Relaxed structures from a DFT study of Zn at the coincidence interface of Cu(111) with O-terminated α-quartz SiO2(0001)

They can include metastable forms and reference structures, such as a clean host or a free molecule. Learned potentials proposed many of the starting structures, and made any amorphous part.

A periodic cell (Cu86O36Si15Zn), relaxed in r2SCAN with the first 21 atoms held:
138
Lattice="7.585 4.3792 0 -7.585 4.3792 0 0.9284 1.6236 25.1475" pbc="T T T"
Si -5.202 5.273 21.644
Si -0.145 5.273 21.644
Si 4.911 5.273 21.644
O -0.626 3.957 22.442
O 4.431 3.957 22.442
O 1.903 8.336 22.442
O -5.014 6.44 22.781
O 0.042 6.44 22.781
O 5.099 6.44 22.781
Cu -2.304 3.803 23.806
Cu 2.752 3.803 23.806
Cu 0.224 8.182 23.806
Cu 0.218 3.717 24.172
Cu -6.228 5.935 24.248
Cu -3.625 5.899 24.156
Cu -1.172 5.935 24.248
Cu 1.432 5.899 24.156
Cu 3.885 5.936 24.248
Cu 6.489 5.899 24.156
Cu -2.31 8.096 24.172
Cu 2.747 8.097 24.172
Cu -2.048 1.405 1.006
Cu 0.51 1.423 1.018
Cu -3.32 3.566 0.988
Cu 1.737 3.566 0.987
Cu -4.577 5.784 1.005
Cu -2.018 5.802 1.017
Cu 0.48 5.784 1.006
Cu 3.037 5.801 1.019
Cu -0.792 7.944 0.985
Cu -5.828 3.578 1.071
Cu -0.773 3.577 1.071
Cu 4.285 3.578 1.07
Cu -2.051 2.862 3.084
Cu 0.495 2.864 3.102
Cu 3.006 2.863 3.082
Cu 6.809 5.049 3.066
Cu -5.832 5.057 3.084
Cu -3.304 5.051 3.068
Cu -0.775 5.057 3.081
Cu 1.751 5.051 3.07
Cu 4.282 5.058 3.083
Cu -2.034 7.243 3.1
Cu 0.476 7.243 3.08
Cu 3.024 7.242 3.103
Cu -0.782 2.129 5.136
Cu -2.045 4.325 5.138
Cu 3.01 4.328 5.138
Cu 5.543 4.33 5.148
Cu -3.311 6.515 5.138
Cu 1.742 6.518 5.135
Cu 0.484 8.706 5.14
Cu 1.756 2.137 5.156
Cu -4.566 4.331 5.15
Cu 0.485 4.33 5.151
Cu -0.776 6.515 5.153
Cu 4.282 6.515 5.159
Cu 0.489 1.409 7.192
Cu -3.301 3.6 7.231
Cu -0.786 3.584 7.187
Cu 1.75 3.605 7.226
Cu 4.264 3.603 7.187
Cu -4.566 5.793 7.234
Cu -2.05 5.781 7.186
Cu 0.484 5.792 7.224
Cu 2.998 5.794 7.187
Cu 5.542 5.79 7.231
Cu -0.774 7.983 7.217
Cu 1.751 7.984 7.192
Cu 0.467 2.861 9.243
Cu -0.811 5.021 9.218
Cu 4.223 5.061 9.228
Cu -2.075 7.241 9.197
Cu 2.994 7.247 9.246
Cu -2.028 2.871 9.331
Cu 3.022 2.884 9.316
Cu -5.859 5.051 9.255
Cu -3.292 5.072 9.318
Cu 1.749 5.081 9.316
Cu 6.83 5.084 9.29
Cu 0.512 7.267 9.286
Cu 5.485 4.337 11.14
Cu -0.815 6.471 11.127
Cu 1.715 2.095 11.222
Cu -4.628 4.343 11.221
Cu 0.419 4.332 11.213
Cu 4.241 6.477 11.223
Cu -2.088 4.315 11.448
Cu 2.973 4.307 11.428
Cu 0.427 8.676 11.438
Cu -0.807 2.126 11.474
Cu -3.319 6.533 11.45
Cu 1.714 6.524 11.453
Zn -1.439 7.566 13.219
Cu 1.04 3.223 13.304
Cu 3.577 7.626 13.311
O 2.601 4.137 13.412
O -2.457 4.176 13.444
O -0.502 2.275 13.516
O 2.037 6.672 13.486
O 0.113 8.491 13.549
O -3.037 6.729 13.629
Si 2.419 5.397 14.406
Si -2.651 5.409 14.472
Si 7.489 5.413 14.475
O 1.292 1.419 15.23
O 3.814 5.745 15.168
O -1.224 5.762 15.177
O 1.286 5.045 15.514
O -3.77 5.021 15.575
O 6.329 5.062 15.552
Si -5.182 5.314 16.306
Si -0.116 5.306 16.27
Si 4.913 5.323 16.28
O -0.597 3.929 16.955
O 4.455 3.946 16.978
O 1.921 8.312 16.976
O 5.063 6.523 17.344
O -5.009 6.493 17.386
O 0.042 6.486 17.353
Si -1.56 3.231 18.059
Si 3.508 3.235 18.083
Si 0.967 7.599 18.074
O 2.545 4.348 18.737
O -2.5 4.359 18.725
O 0.009 8.713 18.735
O -0.625 2.496 19.146
O -3.131 6.902 19.176
O 1.907 6.886 19.17
Si -2.662 5.512 19.855
Si 2.391 5.507 19.86
Si 7.445 5.502 19.851
O -6.291 5.756 20.542
O -1.228 5.76 20.544
O 3.826 5.761 20.545
O -3.771 5.028 20.918
O 1.289 5.023 20.929
O 6.343 5.028 20.924

A periodic cell (Cu86O36Si15Zn), relaxed in r2SCAN with the first 21 atoms held:
138
Lattice="7.585 4.3792 0 -7.585 4.3792 0 0.9284 1.6236 25.1475" pbc="T T T"
Si -5.202 5.273 21.644
Si -0.145 5.273 21.644
Si 4.911 5.273 21.644
O -0.626 3.957 22.442
O 4.431 3.957 22.442
O 1.903 8.336 22.442
O -5.014 6.44 22.781
O 0.042 6.44 22.781
O 5.099 6.44 22.781
Cu -2.304 3.803 23.806
Cu 2.752 3.803 23.806
Cu 0.224 8.182 23.806
Cu 0.218 3.717 24.172
Cu -6.228 5.935 24.248
Cu -3.625 5.899 24.156
Cu -1.172 5.935 24.248
Cu 1.432 5.899 24.156
Cu 3.885 5.936 24.248
Cu 6.489 5.899 24.156
Cu -2.31 8.096 24.172
Cu 2.747 8.097 24.172
Cu -2.046 1.406 1.007
Cu 0.511 1.423 1.02
Cu -3.318 3.566 0.989
Cu 1.738 3.567 0.989
Cu -4.575 5.785 1.007
Cu -2.018 5.803 1.02
Cu 0.482 5.785 1.007
Cu 3.039 5.803 1.02
Cu -0.79 7.946 0.988
Cu -5.827 3.578 1.073
Cu -0.77 3.579 1.073
Cu 4.286 3.578 1.073
Cu -2.047 2.864 3.087
Cu 0.499 2.866 3.105
Cu 3.008 2.863 3.086
Cu -5.829 5.059 3.086
Cu -3.303 5.051 3.072
Cu -0.771 5.06 3.086
Cu 1.755 5.052 3.073
Cu 4.287 5.059 3.085
Cu 6.812 5.052 3.072
Cu -2.029 7.245 3.106
Cu 0.48 7.244 3.086
Cu 3.027 7.244 3.105
Cu -0.777 2.136 5.145
Cu -2.039 4.33 5.14
Cu 3.018 4.329 5.14
Cu -3.306 6.516 5.141
Cu 1.75 6.518 5.145
Cu 0.489 8.708 5.145
Cu 1.757 2.137 5.162
Cu -4.567 4.331 5.156
Cu 0.492 4.333 5.154
Cu 5.551 4.332 5.157
Cu -0.768 6.52 5.164
Cu 4.287 6.517 5.159
Cu 0.487 1.407 7.206
Cu -3.295 3.605 7.223
Cu -0.778 3.601 7.198
Cu 1.763 3.604 7.222
Cu 4.282 3.601 7.198
Cu -4.557 5.795 7.229
Cu -2.037 5.789 7.197
Cu 0.495 5.79 7.237
Cu 3.017 5.787 7.195
Cu 5.549 5.795 7.236
Cu -0.764 7.985 7.238
Cu 1.748 7.979 7.208
Cu 0.474 2.873 9.235
Cu -5.844 5.057 9.245
Cu -2.055 7.245 9.241
Cu 3.008 7.242 9.234
Cu -2.023 2.887 9.318
Cu 3.041 2.885 9.314
Cu -0.804 5.047 9.257
Cu 4.252 5.049 9.254
Cu -3.281 5.081 9.31
Cu 1.772 5.073 9.312
Cu 6.821 5.084 9.322
Cu 0.507 7.252 9.326
Cu 1.731 2.111 11.209
Cu -4.602 4.338 11.207
Cu 0.44 4.341 11.214
Cu 5.49 4.333 11.216
Cu -0.814 6.479 11.225
Cu 4.258 6.48 11.215
Cu -0.796 2.151 11.44
Cu -2.078 4.31 11.442
Cu 2.98 4.308 11.437
Cu -3.326 6.521 11.449
Cu 1.743 6.512 11.437
Zn 0.472 8.688 11.511
Cu 1.063 3.226 13.302
Cu -1.526 7.605 13.334
Cu 3.589 7.607 13.3
O -2.427 4.131 13.443
O 2.617 4.157 13.433
O -0.492 2.291 13.469
O -3.077 6.663 13.484
O 2.018 6.696 13.47
O 0.051 8.503 13.484
Si -2.682 5.398 14.414
Si 2.376 5.424 14.405
Si 7.433 5.419 14.434
O 1.221 1.398 15.224
O -1.325 5.794 15.219
O 3.732 5.794 15.222
O -3.846 5.024 15.477
O 1.197 5.06 15.456
O 6.259 5.082 15.492
Si -5.222 5.306 16.271
Si -0.178 5.319 16.26
Si 4.871 5.332 16.275
O -0.624 3.928 16.943
O 4.435 3.938 16.956
O 1.91 8.303 16.961
O -5.019 6.483 17.349
O 0.023 6.486 17.35
O 5.062 6.503 17.362
Si -1.563 3.221 18.061
Si 3.496 3.217 18.063
Si 0.963 7.59 18.066
O -2.504 4.341 18.735
O 2.541 4.327 18.734
O 0.015 8.707 18.736
O -0.61 2.494 19.137
O -3.138 6.882 19.149
O 1.91 6.869 19.15
Si 7.448 5.499 19.848
Si -2.663 5.505 19.853
Si 2.39 5.494 19.852
O -6.289 5.754 20.54
O -1.23 5.761 20.544
O 3.823 5.752 20.541
O -3.77 5.03 20.921
O 1.286 5.022 20.924
O 6.342 5.032 20.92

A periodic cell (Cu86O36Si15Zn), relaxed in r2SCAN with the first 21 atoms held:
138
Lattice="7.585 4.3792 0 -7.585 4.3792 0 0.9284 1.6236 25.1475" pbc="T T T"
Si -5.202 5.273 21.644
Si -0.145 5.273 21.644
Si 4.911 5.273 21.644
O -0.626 3.957 22.442
O 4.431 3.957 22.442
O 1.903 8.336 22.442
O -5.014 6.44 22.781
O 0.042 6.44 22.781
O 5.099 6.44 22.781
Cu -2.304 3.803 23.806
Cu 2.752 3.803 23.806
Cu 0.224 8.182 23.806
Cu 0.218 3.717 24.172
Cu -6.228 5.935 24.248
Cu -3.625 5.899 24.156
Cu -1.172 5.935 24.248
Cu 1.432 5.899 24.156
Cu 3.885 5.936 24.248
Cu 6.489 5.899 24.156
Cu -2.31 8.096 24.172
Cu 2.747 8.097 24.172
Cu -2.055 1.407 1.006
Cu 0.502 1.424 1.021
Cu -3.326 3.567 0.987
Cu 1.731 3.567 0.988
Cu -4.584 5.786 1.007
Cu -2.026 5.803 1.022
Cu 0.473 5.786 1.007
Cu 3.03 5.803 1.022
Cu -0.798 7.946 0.987
Cu -5.835 3.579 1.074
Cu -0.778 3.579 1.073
Cu 4.278 3.579 1.074
Cu -2.064 2.867 3.086
Cu 0.482 2.868 3.106
Cu 2.992 2.867 3.087
Cu -5.845 5.061 3.087
Cu -3.318 5.053 3.072
Cu -0.788 5.061 3.087
Cu 1.738 5.053 3.074
Cu 4.269 5.061 3.087
Cu 6.795 5.054 3.072
Cu -2.045 7.247 3.107
Cu 0.463 7.247 3.086
Cu 3.012 7.247 3.107
Cu -0.803 2.141 5.143
Cu -2.063 4.332 5.145
Cu 2.993 4.333 5.144
Cu -3.33 6.52 5.141
Cu 1.725 6.521 5.142
Cu 0.463 8.714 5.145
Cu 1.733 2.143 5.164
Cu -4.59 4.337 5.155
Cu 0.467 4.335 5.16
Cu 5.525 4.338 5.158
Cu -0.793 6.521 5.162
Cu 4.264 6.521 5.163
Cu 0.454 1.418 7.204
Cu -3.331 3.612 7.226
Cu -0.81 3.604 7.207
Cu 1.733 3.613 7.231
Cu 4.248 3.604 7.198
Cu -4.595 5.8 7.236
Cu -2.072 5.793 7.198
Cu 0.463 5.798 7.239
Cu 2.983 5.796 7.197
Cu 5.521 5.8 7.242
Cu -0.799 7.986 7.228
Cu 1.716 7.986 7.199
Cu 0.441 2.88 9.242
Cu 4.211 5.054 9.246
Cu -2.093 7.249 9.241
Cu 2.957 7.256 9.238
Cu -2.07 2.895 9.313
Cu 3.002 2.891 9.324
Cu -5.899 5.058 9.253
Cu -3.332 5.091 9.314
Cu -0.841 5.058 9.257
Cu 1.734 5.089 9.324
Cu 6.789 5.077 9.311
Cu 0.471 7.262 9.323
Cu 1.683 2.115 11.218
Cu -4.663 4.349 11.214
Cu 0.402 4.349 11.226
Cu 5.443 4.339 11.21
Cu -0.846 6.492 11.22
Cu 4.191 6.488 11.208
Cu -2.13 4.327 11.418
Cu 2.934 4.317 11.436
Cu 0.408 8.694 11.425
Zn -0.874 2.147 11.55
Cu -3.367 6.531 11.464
Cu 1.688 6.532 11.473
Cu 1.089 3.254 13.335
Cu -1.493 7.635 13.307
Cu 3.564 7.632 13.302
O -2.442 4.142 13.418
O 2.651 4.168 13.436
O 0.07 8.55 13.424
O -0.478 2.335 13.547
O -3.033 6.68 13.494
O 2.012 6.701 13.509
Si -2.637 5.405 14.408
Si 2.421 5.428 14.421
Si 7.479 5.412 14.441
O -6.298 5.753 15.199
O -1.246 5.76 15.173
O 3.803 5.791 15.198
O -3.776 5.043 15.505
O 1.274 5.045 15.504
O 6.325 5.056 15.52
Si -5.17 5.311 16.274
Si -0.128 5.321 16.259
Si 4.923 5.331 16.274
O -0.587 3.948 16.967
O 4.463 3.952 16.967
O 1.957 8.316 16.977
O -5.002 6.504 17.339
O 0.043 6.518 17.323
O 5.099 6.516 17.347
Si -1.545 3.238 18.064
Si 3.51 3.233 18.064
Si 0.981 7.61 18.061
O 2.549 4.341 18.73
O -2.501 4.352 18.728
O 0.027 8.728 18.722
O -0.609 2.51 19.155
O -3.136 6.892 19.157
O 1.904 6.877 19.159
Si 7.449 5.506 19.849
Si -2.663 5.51 19.853
Si 2.39 5.5 19.854
O -6.29 5.757 20.545
O -1.231 5.762 20.545
O 3.821 5.758 20.545
O -3.771 5.03 20.917
O 1.286 5.021 20.923
O 6.339 5.028 20.914

A periodic cell (Cu87O36Si15Zn), relaxed in r2SCAN with the first 21 atoms held:
139
Lattice="7.585 4.3792 0 -7.585 4.3792 0 0.9284 1.6236 25.1475" pbc="T T T"
Si -5.202 5.273 21.644
Si -0.145 5.273 21.644
Si 4.911 5.273 21.644
O -0.626 3.957 22.442
O 4.431 3.957 22.442
O 1.903 8.336 22.442
O -5.014 6.44 22.781
O 0.042 6.44 22.781
O 5.099 6.44 22.781
Cu -2.304 3.803 23.806
Cu 2.752 3.803 23.806
Cu 0.224 8.182 23.806
Cu 0.218 3.717 24.172
Cu -6.228 5.935 24.248
Cu -3.625 5.899 24.156
Cu -1.172 5.935 24.248
Cu 1.432 5.899 24.156
Cu 3.885 5.936 24.248
Cu 6.489 5.899 24.156
Cu -2.31 8.096 24.172
Cu 2.747 8.097 24.172
Cu -2.061 1.428 0.998
Cu 0.501 1.445 1.013
Cu -3.331 3.588 0.987
Cu 1.725 3.588 0.985
Cu -4.589 5.807 0.998
Cu -2.029 5.825 1.01
Cu 0.467 5.807 0.996
Cu 3.027 5.824 1.014
Cu -0.802 7.97 0.989
Cu -5.837 3.598 1.069
Cu -0.782 3.599 1.069
Cu 4.276 3.598 1.065
Cu -2.075 2.903 3.076
Cu 0.471 2.906 3.096
Cu 2.98 2.908 3.07
Cu -5.852 5.098 3.073
Cu -3.328 5.092 3.058
Cu -0.801 5.102 3.069
Cu 1.727 5.093 3.058
Cu 4.261 5.096 3.071
Cu 6.789 5.094 3.062
Cu -2.054 7.285 3.096
Cu 0.457 7.284 3.076
Cu 3.003 7.282 3.103
Cu -0.818 2.196 5.132
Cu 1.718 2.198 5.139
Cu -4.602 4.387 5.141
Cu -2.083 4.386 5.125
Cu 0.441 4.398 5.129
Cu 2.975 4.393 5.125
Cu 5.517 4.394 5.138
Cu -3.351 6.578 5.115
Cu -0.807 6.579 5.143
Cu 1.712 6.571 5.133
Cu 0.457 8.768 5.132
Cu 4.252 6.566 5.151
Cu 0.438 1.49 7.182
Cu -3.349 3.656 7.203
Cu -0.841 3.679 7.186
Cu 1.685 3.698 7.173
Cu 4.23 3.688 7.159
Cu -4.621 5.865 7.196
Cu -2.1 5.87 7.155
Cu 0.435 5.876 7.222
Cu 2.965 5.871 7.201
Cu 5.509 5.865 7.237
Cu 1.709 8.047 7.193
Cu -0.801 8.068 7.205
Cu 0.401 2.969 9.216
Cu 2.931 2.994 9.187
Cu -5.919 5.135 9.232
Cu -3.364 5.129 9.223
Cu 4.198 5.15 9.244
Cu -0.891 5.163 9.216
Cu -2.095 7.362 9.172
Cu -2.08 2.971 9.323
Cu 1.704 5.189 9.282
Cu 6.781 5.179 9.32
Cu 0.458 7.354 9.32
Cu 2.938 7.357 9.288
Cu 0.363 4.481 11.147
Cu -3.355 6.659 11.142
Cu 1.629 2.238 11.174
Cu 5.429 4.441 11.217
Cu -0.879 6.607 11.207
Cu 4.199 6.594 11.228
Cu -4.674 4.531 11.286
Cu 2.913 4.412 11.353
Cu -2.135 4.452 11.41
Cu 0.386 8.785 11.42
Cu -0.864 2.257 11.488
Cu 1.7 6.631 11.505
Zn -4.671 6.53 13.19
Cu 0.728 3.485 13.291
Cu -1.619 7.672 13.322
Cu 3.614 7.725 13.331
O -2.442 4.341 13.411
O 0.032 8.51 13.39
O 2.464 4.147 13.502
O 2.134 6.701 13.61
O -0.597 2.287 13.651
O -3.036 6.813 14.196
Si 7.568 5.37 14.423
Si 2.549 5.424 14.507
Si -2.492 5.356 14.661
O -6.039 5.643 14.98
O 4.062 5.616 15.075
O -1.001 5.555 15.225
O -3.598 4.823 15.738
O 6.595 5.007 15.68
O 1.542 5.138 15.751
Si -5.069 5.267 16.273
Si 5.11 5.295 16.276
Si 0.069 5.273 16.4
O 1.888 8.373 17.009
O -0.373 3.906 17.121
O 4.593 3.989 17.059
O -4.947 6.572 17.208
O 5.185 6.573 17.256
O 0.04 6.514 17.42
Si 3.541 3.257 18.045
Si -1.492 3.239 18.09
Si 0.972 7.63 18.118
O -2.471 4.366 18.7
O 2.552 4.35 18.705
O 0.002 8.719 18.786
O -0.68 2.484 19.25
O -3.186 6.864 19.165
O 1.951 6.906 19.172
Si 2.401 5.502 19.843
Si -2.667 5.496 19.851
Si 7.439 5.495 19.908
O 3.845 5.74 20.52
O -6.282 5.773 20.547
O -1.24 5.761 20.551
O -3.776 5.002 20.911
O 1.283 5.032 20.903
O 6.364 4.99 20.987

A periodic cell (Cu86O36Si15Zn), relaxed in r2SCAN with the first 21 atoms held:
138
Lattice="7.585 4.3792 0 -7.585 4.3792 0 0.9284 1.6236 25.1475" pbc="T T T"
Si -5.202 5.273 21.644
Si -0.145 5.273 21.644
Si 4.911 5.273 21.644
O -0.626 3.957 22.442
O 4.431 3.957 22.442
O 1.903 8.336 22.442
O -5.014 6.44 22.781
O 0.042 6.44 22.781
O 5.099 6.44 22.781
Cu -2.304 3.803 23.806
Cu 2.752 3.803 23.806
Cu 0.224 8.182 23.806
Cu 0.218 3.717 24.172
Cu -6.228 5.935 24.248
Cu -3.625 5.899 24.156
Cu -1.172 5.935 24.248
Cu 1.432 5.899 24.156
Cu 3.885 5.936 24.248
Cu 6.489 5.899 24.156
Cu -2.31 8.096 24.172
Cu 2.747 8.097 24.172
Cu -2.049 1.406 1.007
Cu 0.508 1.424 1.021
Cu -3.321 3.566 0.988
Cu 1.736 3.567 0.989
Cu -4.577 5.785 1.008
Cu -2.021 5.803 1.021
Cu 0.479 5.785 1.007
Cu 3.037 5.803 1.02
Cu -0.792 7.946 0.989
Cu -5.83 3.579 1.073
Cu -0.773 3.579 1.073
Cu 4.284 3.579 1.073
Cu -2.054 2.866 3.086
Cu 0.493 2.866 3.107
Cu 3.004 2.866 3.086
Cu -5.833 5.06 3.086
Cu -3.307 5.052 3.072
Cu -0.777 5.06 3.086
Cu 1.75 5.053 3.072
Cu 4.28 5.06 3.086
Cu 6.806 5.053 3.072
Cu -2.035 7.246 3.106
Cu 0.475 7.245 3.087
Cu 3.021 7.246 3.105
Cu -0.787 2.14 5.145
Cu -2.048 4.33 5.145
Cu 3.009 4.333 5.145
Cu -3.314 6.517 5.142
Cu 1.743 6.519 5.145
Cu 0.48 8.711 5.143
Cu 1.751 2.141 5.161
Cu -4.572 4.334 5.157
Cu 0.485 4.335 5.156
Cu 5.54 4.335 5.157
Cu -0.778 6.519 5.161
Cu 4.279 6.52 5.161
Cu 0.478 1.415 7.198
Cu -3.306 3.606 7.232
Cu -0.785 3.605 7.201
Cu 1.752 3.608 7.229
Cu 4.269 3.598 7.197
Cu -4.573 5.794 7.236
Cu -2.05 5.79 7.199
Cu 0.484 5.797 7.236
Cu 3.007 5.793 7.203
Cu 5.538 5.797 7.241
Cu -0.778 7.986 7.226
Cu 1.738 7.985 7.201
Cu 0.464 2.873 9.243
Cu -2.066 7.247 9.239
Cu 2.986 7.253 9.244
Cu -2.027 2.892 9.318
Cu 3.024 2.881 9.321
Cu 4.239 5.041 9.25
Cu -5.875 5.057 9.257
Cu -3.299 5.086 9.315
Cu -0.812 5.057 9.257
Cu 1.755 5.084 9.316
Cu 6.817 5.083 9.311
Cu 0.494 7.267 9.321
Cu 1.716 2.113 11.222
Cu 0.43 4.35 11.216
Cu 5.498 4.331 11.213
Cu -4.63 4.356 11.216
Cu -0.814 6.493 11.22
Zn 4.258 6.476 11.253
Cu -2.081 4.331 11.435
Cu 2.965 4.309 11.438
Cu 0.444 8.7 11.432
Cu -0.788 2.157 11.457
Cu -3.333 6.532 11.457
Cu 1.71 6.535 11.462
Cu 1.045 3.247 13.307
Cu -1.472 7.625 13.311
Cu 3.538 7.647 13.333
O -2.464 4.155 13.429
O 2.613 4.155 13.43
O 0.09 8.542 13.425
O -0.513 2.322 13.494
O -3.03 6.701 13.491
O 1.998 6.69 13.508
Si -2.659 5.423 14.412
Si 2.392 5.413 14.42
Si 7.453 5.423 14.411
O 1.242 1.403 15.203
O -1.279 5.769 15.197
O 3.772 5.78 15.199
O 1.242 5.038 15.498
O -3.821 5.061 15.484
O 6.294 5.052 15.482
Si -5.21 5.325 16.265
Si -0.15 5.317 16.266
Si 4.905 5.32 16.261
O -0.604 3.939 16.966
O 4.454 3.939 16.957
O 1.928 8.32 16.959
O -5.024 6.505 17.342
O 0.035 6.506 17.335
O 5.091 6.502 17.338
Si -1.557 3.223 18.063
Si 3.504 3.226 18.06
Si 0.975 7.605 18.058
O -2.511 4.335 18.733
O 2.552 4.338 18.732
O 0.022 8.717 18.73
O -3.139 6.879 19.146
O 1.915 6.878 19.145
O -0.616 2.498 19.151
Si -2.665 5.501 19.85
Si 2.392 5.503 19.85
Si 7.448 5.5 19.851
O -6.291 5.757 20.544
O -1.233 5.755 20.542
O 3.824 5.759 20.544
O -3.772 5.03 20.919
O 1.286 5.029 20.919
O 6.341 5.025 20.92

A periodic cell (Cu86O36Si15Zn), relaxed in r2SCAN with the first 21 atoms held:
138
Lattice="7.585 4.3792 0 -7.585 4.3792 0 0.9284 1.6236 25.1475" pbc="T T T"
Si -5.202 5.273 21.644
Si -0.145 5.273 21.644
Si 4.911 5.273 21.644
O -0.626 3.957 22.442
O 4.431 3.957 22.442
O 1.903 8.336 22.442
O -5.014 6.44 22.781
O 0.042 6.44 22.781
O 5.099 6.44 22.781
Cu -2.304 3.803 23.806
Cu 2.752 3.803 23.806
Cu 0.224 8.182 23.806
Cu 0.218 3.717 24.172
Cu -6.228 5.935 24.248
Cu -3.625 5.899 24.156
Cu -1.172 5.935 24.248
Cu 1.432 5.899 24.156
Cu 3.885 5.936 24.248
Cu 6.489 5.899 24.156
Cu -2.31 8.096 24.172
Cu 2.747 8.097 24.172
Cu -2.051 1.407 1.008
Cu 0.507 1.425 1.02
Cu -3.322 3.568 0.989
Cu 1.735 3.568 0.989
Cu -4.579 5.786 1.007
Cu -2.022 5.804 1.02
Cu 0.477 5.786 1.008
Cu 3.034 5.804 1.021
Cu -0.794 7.947 0.989
Cu -5.831 3.58 1.074
Cu -0.774 3.579 1.074
Cu 4.282 3.58 1.074
Cu -2.057 2.868 3.087
Cu 0.491 2.868 3.107
Cu 3 2.868 3.087
Cu -5.837 5.062 3.087
Cu -3.31 5.055 3.073
Cu -0.781 5.062 3.087
Cu 1.746 5.055 3.074
Cu 4.276 5.063 3.087
Cu 6.803 5.055 3.073
Cu -2.038 7.247 3.107
Cu 0.472 7.247 3.087
Cu 3.018 7.247 3.106
Cu -0.792 2.143 5.143
Cu -2.054 4.334 5.145
Cu 3.004 4.334 5.144
Cu -3.32 6.52 5.146
Cu 1.738 6.522 5.146
Cu 0.477 8.713 5.146
Cu 1.747 2.142 5.164
Cu -4.578 4.337 5.157
Cu 0.479 4.337 5.156
Cu 5.536 4.338 5.156
Cu -0.782 6.522 5.162
Cu 4.273 6.523 5.164
Cu 0.467 1.418 7.197
Cu -3.313 3.612 7.233
Cu -0.796 3.608 7.202
Cu 1.744 3.611 7.228
Cu 4.264 3.606 7.201
Cu -4.579 5.797 7.243
Cu -2.054 5.796 7.201
Cu 0.479 5.799 7.237
Cu 3 5.792 7.201
Cu 5.532 5.8 7.238
Cu -0.783 7.991 7.23
Cu 1.735 7.986 7.205
Cu 0.451 2.877 9.24
Cu -2.073 7.255 9.245
Cu 2.982 7.25 9.245
Cu -2.039 2.89 9.322
Cu 3.017 2.893 9.318
Cu -5.893 5.061 9.252
Cu -3.3 5.088 9.318
Cu -0.819 5.058 9.258
Cu 1.75 5.084 9.318
Cu 4.233 5.054 9.258
Cu 6.801 5.089 9.317
Cu 0.486 7.266 9.32
Cu 1.696 2.131 11.217
Cu 0.424 4.348 11.219
Cu 5.479 4.348 11.22
Cu -0.822 6.492 11.22
Cu 4.241 6.485 11.22
Zn -4.642 4.369 11.256
Cu -2.08 4.319 11.44
Cu 2.963 4.321 11.435
Cu 0.421 8.698 11.437
Cu -0.813 2.152 11.457
Cu -3.332 6.545 11.462
Cu 1.713 6.521 11.461
Cu 1.044 3.239 13.312
Cu -1.482 7.616 13.309
Cu 3.612 7.593 13.337
O -2.42 4.145 13.446
O 2.612 4.142 13.431
O 0.089 8.517 13.431
O -0.505 2.299 13.488
O -3.036 6.683 13.494
O 2.036 6.687 13.495
Si -2.647 5.414 14.42
Si 2.404 5.406 14.415
Si 7.462 5.406 14.411
O 1.258 1.388 15.191
O -1.273 5.785 15.206
O 3.787 5.769 15.192
O -3.806 5.047 15.494
O 6.309 5.048 15.493
O 1.249 5.051 15.494
Si -5.199 5.32 16.263
Si -0.142 5.323 16.268
Si 4.916 5.318 16.264
O -0.597 3.942 16.962
O 4.461 3.941 16.963
O 1.934 8.321 16.965
O -5.02 6.509 17.333
O 0.042 6.504 17.344
O 5.095 6.507 17.334
Si -1.552 3.227 18.059
Si 3.504 3.227 18.059
Si 0.98 7.608 18.064
O -2.506 4.339 18.73
O 2.551 4.341 18.729
O 0.024 8.72 18.731
O -0.614 2.5 19.149
O -3.144 6.878 19.149
O 1.919 6.883 19.153
Si -2.665 5.501 19.85
Si 2.392 5.502 19.851
Si 7.448 5.503 19.851
O -6.29 5.759 20.545
O -1.233 5.757 20.544
O 3.824 5.756 20.543
O -3.772 5.027 20.919
O 1.285 5.027 20.918
O 6.342 5.027 20.919
